Relaxed structures from a DFT study of Sb on Si's site next to interstitial C in Si (Fd-3m)

They can include metastable forms, forms that only their symmetry keeps from distorting, and reference structures, such as a clean host or a free molecule. Many lattices were held, and may come from another functional. Learned potentials proposed many of the starting structures, and made any amorphous part.

A supercell with the defect (1 C, 1 Sb and 63 Si atoms, charge -1), relaxed in r2SCAN:
65
Lattice="10.8884 0 0 0 0 10.8885 0 -10.8885 0" pbc="T T T"
Si 0.661 -10.236 0.663
Si 6.126 -10.214 0.661
Si 8.86 -7.48 0.654
Si 8.872 -2.025 0.666
Si 3.264 -7.555 0.793
Si 6.156 -4.624 0.753
Si 0.626 -4.833 0.887
Si 3.46 -1.948 0.886
Si 10.197 -8.861 2.021
Si 4.78 -8.844 2.022
Si 7.476 -6.123 2
Si 7.493 -0.676 2.025
Si 10.16 -3.377 2.086
Si 2.016 -0.61 2.102
Si 1.975 -6.186 2.191
Si 4.789 -3.351 2.154
Si 3.407 -10.171 3.41
Si 8.836 -10.204 3.397
Si 6.123 -7.476 3.389
Si 3.398 -4.77 3.439
Si 8.81 -4.773 3.39
Si 0.665 -2.025 3.425
Si 0.639 -7.564 3.47
Si 6.172 -2.028 3.451
Si 10.152 -6.146 4.736
Si 4.79 -0.642 4.732
Si 2.055 -8.862 4.784
Si 7.481 -8.837 4.762
Si 4.774 -6.128 4.771
Si 2.038 -3.39 4.769
Si 7.501 -3.41 4.764
Si 10.191 -0.661 4.773
Si 0.664 -10.177 6.117
Si 6.115 -10.197 6.128
Si 3.414 -7.514 6.109
Si 8.821 -7.476 6.148
Si 0.604 -4.77 6.057
Si 6.161 -4.785 6.113
Si 3.412 -1.975 6.072
Si 8.809 -2.037 6.108
Si 1.986 -6.162 7.346
Si 10.157 -3.391 7.422
Si 4.844 -3.326 7.363
Si 2.035 -0.626 7.429
Si 4.77 -8.859 7.496
Si 10.207 -8.828 7.494
Si 7.483 -6.134 7.521
Si 7.483 -0.668 7.489
Si 3.119 -4.447 8.392
Si 0.766 -2.13 8.672
Si 0.691 -7.454 8.845
Si 8.923 -10.275 8.856
Si 3.388 -10.217 8.85
Si 6.158 -7.556 8.853
Si 8.861 -4.75 8.853
Si 6.107 -2.028 8.855
C 1.991 -3.333 9.161
Si 2.015 -8.865 10.197
Si 7.544 -8.896 10.19
Si 10.244 -6.081 10.226
Sb 4.472 -5.861 10.167
Si 7.509 -3.368 10.192
Si 10.322 -0.797 10.151
Si 4.73 -0.693 10.225
Si 2.432 -3.763 10.841

A supercell with the defect (1 C, 1 Sb and 63 Si atoms, charge -1), relaxed in HSE06:
65
Lattice="10.8884 0 0 0 0 10.8885 0 -10.8885 0" pbc="T T T"
Si 0.66 -10.234 0.661
Si 6.127 -10.212 0.657
Si 8.861 -7.48 0.651
Si 8.871 -2.023 0.666
Si 3.261 -7.552 0.789
Si 6.156 -4.623 0.752
Si 0.626 -4.827 0.889
Si 3.46 -1.944 0.891
Si 10.197 -8.859 2.02
Si 4.78 -8.841 2.018
Si 7.476 -6.123 1.997
Si 7.492 -0.676 2.025
Si 10.158 -3.375 2.088
Si 2.014 -0.606 2.104
Si 1.972 -6.186 2.19
Si 4.791 -3.348 2.154
Si 3.408 -10.168 3.408
Si 8.835 -10.204 3.396
Si 6.124 -7.475 3.387
Si 3.397 -4.769 3.434
Si 8.808 -4.773 3.389
Si 0.664 -2.024 3.427
Si 0.639 -7.563 3.47
Si 6.174 -2.029 3.454
Si 10.149 -6.147 4.734
Si 4.789 -0.641 4.731
Si 2.054 -8.864 4.783
Si 7.48 -8.837 4.761
Si 4.774 -6.126 4.768
Si 2.037 -3.391 4.769
Si 7.504 -3.411 4.766
Si 10.191 -0.661 4.775
Si 0.665 -10.18 6.119
Si 6.116 -10.198 6.127
Si 3.417 -7.518 6.104
Si 8.819 -7.477 6.148
Si 0.603 -4.774 6.055
Si 6.164 -4.786 6.111
Si 3.412 -1.976 6.072
Si 8.812 -2.038 6.111
Si 1.987 -6.169 7.338
Si 10.162 -3.393 7.425
Si 4.847 -3.327 7.358
Si 2.034 -0.632 7.433
Si 4.773 -8.858 7.496
Si 10.207 -8.829 7.493
Si 7.479 -6.137 7.524
Si 7.483 -0.669 7.489
Si 3.117 -4.45 8.375
Si 0.779 -2.144 8.68
Si 3.389 -10.217 8.847
Si 0.689 -7.453 8.844
Si 8.923 -10.276 8.855
Si 6.142 -7.543 8.865
Si 8.859 -4.753 8.851
Si 6.106 -2.029 8.856
C 2.004 -3.345 9.173
Si 10.325 -0.8 10.149
Si 2.015 -8.864 10.193
Si 7.542 -8.892 10.187
Si 10.247 -6.077 10.227
Sb 4.449 -5.836 10.184
Si 7.51 -3.368 10.191
Si 4.728 -0.693 10.225
Si 2.449 -3.774 10.853

A supercell with the defect (1 C, 1 Sb and 63 Si atoms, charge -1), relaxed in PBEsol:
65
Lattice="10.8884 0 0 0 0 10.8885 0 -10.8885 0" pbc="T T T"
Si 0.65 -10.229 0.663
Si 6.122 -10.216 0.659
Si 8.859 -7.477 0.653
Si 6.149 -4.622 0.746
Si 8.867 -2.018 0.667
Si 3.26 -7.56 0.8
Si 0.616 -4.835 0.883
Si 3.458 -1.928 0.893
Si 10.191 -8.857 2.021
Si 4.785 -8.845 2.021
Si 7.472 -6.121 1.992
Si 7.486 -0.677 2.028
Si 4.779 -3.354 2.147
Si 10.157 -3.368 2.083
Si 2.001 -0.598 2.107
Si 1.968 -6.188 2.193
Si 3.415 -10.175 3.408
Si 8.833 -10.206 3.397
Si 6.127 -7.476 3.387
Si 3.393 -4.772 3.434
Si 8.814 -4.778 3.383
Si 0.667 -2.029 3.429
Si 0.638 -7.574 3.476
Si 6.173 -2.043 3.451
Si 10.151 -6.148 4.735
Si 4.792 -0.651 4.729
Si 2.063 -8.87 4.785
Si 7.482 -8.837 4.762
Si 4.775 -6.127 4.764
Si 2.042 -3.394 4.773
Si 7.512 -3.415 4.764
Si 10.191 -0.661 4.771
Si 0.66 -10.178 6.118
Si 6.112 -10.198 6.124
Si 3.415 -7.512 6.106
Si 0.6 -4.767 6.058
Si 6.164 -4.79 6.108
Si 3.411 -1.978 6.078
Si 8.81 -2.033 6.111
Si 8.817 -7.475 6.15
Si 1.982 -6.164 7.343
Si 10.158 -3.388 7.428
Si 4.86 -3.321 7.36
Si 2.033 -0.625 7.432
Si 4.767 -8.86 7.493
Si 10.208 -8.823 7.492
Si 7.478 -6.134 7.525
Si 7.482 -0.661 7.488
Si 3.125 -4.441 8.376
Si 0.765 -2.127 8.684
Si 3.386 -10.215 8.848
Si 0.692 -7.456 8.847
Si 8.927 -10.273 8.853
Si 6.153 -7.56 8.858
Si 8.859 -4.75 8.851
Si 6.112 -2.023 8.859
C 2.019 -3.311 9.18
Si 10.319 -0.796 10.15
Si 2.015 -8.867 10.198
Si 7.548 -8.9 10.193
Si 10.242 -6.081 10.22
Sb 4.473 -5.876 10.157
Si 7.511 -3.368 10.19
Si 4.726 -0.69 10.219
Si 2.459 -3.779 10.864

A supercell with the defect (1 C, 1 Sb and 63 Si atoms, charge -1), relaxed in RPBE:
65
Lattice="10.8884 0 0 0 0 10.8885 0 -10.8885 0" pbc="T T T"
Si 0.653 -10.231 0.662
Si 6.123 -10.217 0.657
Si 8.86 -7.478 0.652
Si 8.869 -2.02 0.666
Si 3.261 -7.561 0.797
Si 6.156 -4.623 0.75
Si 0.619 -4.832 0.883
Si 3.458 -1.932 0.894
Si 10.193 -8.857 2.021
Si 4.784 -8.847 2.021
Si 7.475 -6.123 1.996
Si 7.489 -0.677 2.026
Si 4.784 -3.353 2.15
Si 10.158 -3.371 2.085
Si 2.004 -0.601 2.107
Si 1.972 -6.186 2.189
Si 3.411 -10.172 3.409
Si 8.834 -10.204 3.395
Si 6.126 -7.477 3.387
Si 3.395 -4.77 3.434
Si 8.812 -4.775 3.386
Si 0.665 -2.027 3.429
Si 0.639 -7.567 3.472
Si 6.173 -2.035 3.451
Si 10.151 -6.147 4.735
Si 4.79 -0.647 4.73
Si 2.059 -8.865 4.785
Si 7.481 -8.838 4.761
Si 4.774 -6.127 4.765
Si 2.04 -3.393 4.772
Si 7.508 -3.412 4.764
Si 10.19 -0.66 4.772
Si 0.661 -10.177 6.117
Si 6.114 -10.199 6.125
Si 3.417 -7.514 6.107
Si 8.819 -7.477 6.148
Si 0.602 -4.769 6.059
Si 6.165 -4.79 6.108
Si 3.411 -1.978 6.076
Si 8.81 -2.034 6.111
Si 1.984 -6.166 7.345
Si 10.158 -3.39 7.427
Si 4.855 -3.325 7.359
Si 2.033 -0.626 7.431
Si 4.769 -8.862 7.494
Si 10.207 -8.826 7.493
Si 7.48 -6.136 7.522
Si 7.482 -0.665 7.491
Si 3.121 -4.442 8.381
Si 0.76 -2.122 8.682
Si 3.387 -10.217 8.848
Si 0.691 -7.456 8.847
Si 8.923 -10.272 8.855
Si 6.156 -7.56 8.855
Si 8.859 -4.751 8.85
Si 6.109 -2.026 8.858
C 2.011 -3.311 9.18
Si 2.014 -8.868 10.197
Si 7.545 -8.898 10.192
Si 10.243 -6.08 10.222
Sb 4.475 -5.872 10.158
Si 7.511 -3.368 10.19
Si 10.316 -0.793 10.151
Si 4.726 -0.694 10.221
Si 2.46 -3.781 10.863
